Relaxed structures: F-43m GaN(110) on F-43m InAs(110)

2 cells of GaN(110) on 1 of InAs(110), with [001] along [1-10]; the film is strained by −4.3% and −4.3% in the plane and +2.7% along its normal. The learned potential PET-MAD placed the film on the substrate, for up to three pairs of terminations. DFT then relaxed up to 6 Å on each side of the interface, with the rest of the substrate held and the rest of the film rigid, and the same atoms of each slab alone.

The strained slab of F-43m GaN(110) alone (24 Ga and 24 N atoms), relaxed in r2SCAN+rVV10:
48
Lattice="4.3047 0 0 0 6.0877 0 0 0 32" pbc="T T F"
N 4.027 0.111 6.95
N 4.027 3.155 6.95
Ga 3.057 1.633 7.191
Ga 3.057 4.676 7.191
Ga 0.71 0.111 8.615
Ga 0.71 3.155 8.615
N 1.832 1.633 8.656
N 1.832 4.677 8.656
N 3.996 0.111 10.28
Ga 2.863 1.633 10.299
N 3.996 3.155 10.28
Ga 2.863 4.677 10.299
Ga 0.705 0.111 11.913
N 1.837 1.633 11.92
Ga 0.705 3.155 11.913
N 1.837 4.677 11.92
N 3.99 0.112 13.547
Ga 2.86 1.633 13.547
N 3.99 3.156 13.547
Ga 2.86 4.677 13.547
Ga 0.707 0.111 15.18
N 1.838 1.634 15.18
Ga 0.707 3.155 15.18
N 1.838 4.677 15.18
N 3.99 0.112 16.813
Ga 2.86 1.633 16.814
N 3.99 3.156 16.813
Ga 2.86 4.677 16.814
Ga 0.707 0.111 18.447
N 1.838 1.634 18.447
Ga 0.707 3.155 18.447
N 1.838 4.677 18.447
N 3.99 0.112 20.08
Ga 2.86 1.633 20.08
N 3.99 3.156 20.08
Ga 2.86 4.677 20.08
Ga 0.717 0.111 21.692
N 1.847 1.633 21.715
Ga 0.717 3.155 21.692
N 1.847 4.677 21.715
N 3.986 0.11 23.332
N 3.986 3.154 23.332
Ga 2.867 1.632 23.378
Ga 2.867 4.676 23.378
Ga 0.909 0.109 24.788
Ga 0.909 3.153 24.788
N 1.872 1.631 25.038
N 1.872 4.675 25.038
